Relaxed structures: I-4m2 KGa3(112) on Fm-3m MgSe(100)

1 cell of KGa3(112) on 5 of MgSe(100), with [1-10] along [01-3]; the film is strained by +1.0% and −1.4% in the plane and +0.5% along its normal. The learned potential PET-MAD placed the film on the substrate, for up to three pairs of terminations. DFT then relaxed up to 6 Å on each side of the interface, with the rest of the substrate held and the rest of the film rigid, and the same atoms of each slab alone.

The interface (54 Ga, 18 K, 35 Mg and 35 Se atoms), relaxed in r2SCAN+rVV10:
142
Lattice="3.8544 7.7089 0 -7.7089 3.8544 0 0 0 56" pbc="T T F"
Se -1.921 1.92 7.427
Se -5.775 5.774 7.427
Se -1.921 5.774 7.427
Se 1.933 5.774 7.427
Se -1.921 9.629 7.427
Mg -3.849 3.851 7.64
Mg 0.005 3.851 7.64
Mg -3.849 7.705 7.64
Mg 0.005 7.705 7.64
Mg -3.849 11.56 7.64
Mg -1.926 1.928 10.163
Mg -5.781 5.783 10.163
Mg -1.926 5.783 10.163
Mg 1.928 5.783 10.163
Mg -1.926 9.637 10.163
Se -3.856 3.852 10.27
Se -0.002 3.852 10.27
Se -3.856 7.706 10.27
Se -0.002 7.706 10.27
Se 3.853 7.706 10.27
Mg 0 0 12.958
Se -1.927 1.927 12.958
Mg -3.854 3.854 12.958
Mg 0 3.854 12.958
Se -5.782 5.782 12.958
Se -1.927 5.782 12.958
Se 1.927 5.782 12.958
Mg -3.854 7.709 12.958
Mg 0 7.709 12.958
Se -1.927 9.636 12.958
Se 0 0 15.683
Mg -1.927 1.927 15.683
Se -3.854 3.854 15.683
Se 0 3.854 15.683
Mg -5.782 5.782 15.683
Mg -1.927 5.782 15.683
Mg 1.927 5.782 15.683
Se -3.854 7.709 15.683
Se 0 7.709 15.683
Mg -1.927 9.636 15.683
Mg 0 0 18.409
Se -1.927 1.927 18.409
Mg -3.854 3.854 18.409
Mg 0 3.854 18.409
Se -5.782 5.782 18.409
Se -1.927 5.782 18.409
Se 1.927 5.782 18.409
Mg -3.854 7.709 18.409
Mg 0 7.709 18.409
Se -1.927 9.636 18.409
Se -3.853 7.718 21.034
Se 0.02 3.852 21.133
Mg -1.872 9.634 21.051
Se -3.84 11.533 21.12
Mg -1.94 1.901 21.214
Se -3.843 3.854 21.193
Mg -5.773 5.756 21.184
Mg -1.89 5.785 21.2
Mg 1.907 5.799 21.194
Se 0.011 7.699 21.191
Mg -3.868 7.646 23.547
Mg 0.013 0.029 23.759
Mg -0.014 3.823 23.766
Se -2.011 9.573 23.805
Se -1.866 1.879 23.916
Se -5.762 5.796 23.938
Se -1.901 5.827 23.948
Mg -3.748 3.887 23.958
Se 1.997 5.689 24.084
Mg 0.064 7.653 24.195
Ga -1.905 9.903 26.244
Ga -3.603 3.432 26.697
K -4.207 6.582 26.888
Ga -0.174 8.269 27.03
K 2.313 6.224 27.427
Ga -6.307 3.968 27.745
Ga -2.134 2.086 28.136
Ga 0.228 2.166 28.063
K -1.147 5.444 28.754
Ga -2.216 9.2 28.82
Ga -4.282 3.49 29.311
Ga 0.179 8.666 29.734
Ga 1.486 3.151 29.884
Ga -3.842 8.079 30.337
Ga -4.301 5.504 30.843
K 3.572 7.705 30.843
Ga 1.421 5.028 31.382
K -1.716 3.282 31.653
Ga 0.216 7.137 31.682
Ga -2.23 6.932 32.034
K -5.144 2.614 32.632
Ga -6.101 6.468 32.591
Ga -4.34 8.434 33.02
Ga -3.756 5.822 33.513
Ga 1.384 8.001 33.66
Ga -0.034 1.484 34.155
K -0.348 5.01 34.541
Ga -4.363 10.431 34.581
Ga -2.52 2.192 35.117
Ga -3.749 4.305 35.456
K -1.827 8.172 35.471
Ga -6.178 4.088 35.806
K -5.238 7.479 36.404
Ga 1.514 7.479 36.363
Ga -0.579 1.736 36.792
Ga -3.85 10.687 37.285
Ga -2.565 5.157 37.431
Ga -0.128 6.349 37.926
K -4.297 2.166 38.313
Ga -0.603 3.733 38.353
Ga -2.614 7.057 38.889
K -5.776 5.328 39.242
Ga -3.843 9.17 39.228
Ga 1.437 5.098 39.577
Ga -2.434 4.635 40.135
K -1.477 0.78 40.175
Ga -0.673 6.601 40.563
Ga -0.089 3.988 41.056
Ga -2.658 10.022 41.203
Ga -4.076 3.505 41.698
K -4.39 7.031 42.084
Ga -0.696 8.598 42.124
Ga -6.562 4.213 42.66
Ga -0.083 2.472 42.999
K 1.839 6.339 43.014
Ga -2.551 2.193 43.337
K -1.621 5.533 43.913
Ga -2.56 9.516 43.862
Ga -4.564 3.703 44.339
Ga -0.272 8.792 44.866
Ga 1.101 3.345 45.007
Ga -4.189 8.293 45.324
Ga -4.608 5.758 45.824
K 3.243 7.989 45.77
Ga 1.241 5.251 46.634
Ga -0.188 7.24 46.791
Ga -2.611 6.826 47.099
K -2.093 3.436 47.151
Ga 1.059 2.487 47.498
Ga -4.664 8.009 47.978
K -1.971 10.097 48.042
Ga -4.455 5.451 48.599

The strained slab of I-4m2 KGa3(112) alone (54 Ga and 18 K atoms), relaxed in r2SCAN+rVV10:
72
Lattice="3.8544 7.7089 0 -7.7089 3.8544 0 0 0 35.84" pbc="T T F"
Ga -2.485 9.468 6.622
K -4.139 6.454 6.85
Ga -4.04 3.102 7.338
Ga -0.537 8.245 7.78
K 2.163 6.121 8.015
Ga 0.304 2.352 8.235
Ga -6.305 3.946 8.193
Ga -2.13 2.088 8.596
K -1.258 5.384 9.461
Ga -2.191 9.338 9.485
Ga -4.252 3.455 9.994
Ga 0.225 8.597 10.267
Ga -6.264 6.702 10.393
Ga -3.83 8.103 10.973
K 3.562 7.704 11.325
Ga -4.22 5.486 11.464
Ga 1.467 4.892 11.871
Ga 0.26 7.06 12.242
K -1.659 3.205 12.255
Ga -2.187 6.889 12.613
K -5.101 2.571 13.211
Ga -6.058 6.425 13.17
Ga -4.297 8.391 13.599
Ga -3.713 5.779 14.092
Ga 1.426 7.958 14.239
Ga 0.009 1.44 14.734
K -0.306 4.967 15.12
Ga -4.32 10.388 15.16
Ga -2.477 2.149 15.696
Ga -3.707 4.262 16.035
K -1.785 8.129 16.049
Ga -6.135 4.045 16.384
Ga 1.557 7.436 16.942
K -5.195 7.436 16.983
Ga -0.536 1.693 17.37
Ga -3.807 10.643 17.864
Ga -2.522 5.114 18.01
Ga -0.085 6.305 18.505
Ga -0.56 3.69 18.931
K -0.399 9.832 18.892
Ga -2.571 7.014 19.468
K -5.733 5.285 19.821
Ga -3.801 9.127 19.806
Ga 1.48 5.055 20.156
Ga -2.391 4.592 20.713
K -1.434 0.737 20.754
Ga -0.63 6.558 21.142
Ga -0.046 3.945 21.635
Ga -2.616 9.979 21.782
Ga -4.033 3.461 22.277
K -4.348 6.988 22.663
Ga -0.654 8.555 22.703
Ga -6.519 4.17 23.239
Ga -0.04 2.428 23.578
K 1.882 6.296 23.592
Ga -2.508 2.15 23.916
Ga -2.517 9.473 24.441
K -1.578 5.49 24.492
Ga -4.521 3.66 24.918
Ga -0.229 8.748 25.445
Ga 1.144 3.302 25.585
Ga -4.146 8.249 25.903
K 3.286 7.946 26.348
Ga -4.565 5.715 26.402
Ga 1.283 5.208 27.212
Ga -0.146 7.197 27.37
K -2.05 3.393 27.73
Ga -2.568 6.783 27.677
Ga 1.102 2.444 28.077
Ga -4.621 7.966 28.557
K -1.928 10.054 28.621
Ga -4.412 5.408 29.178
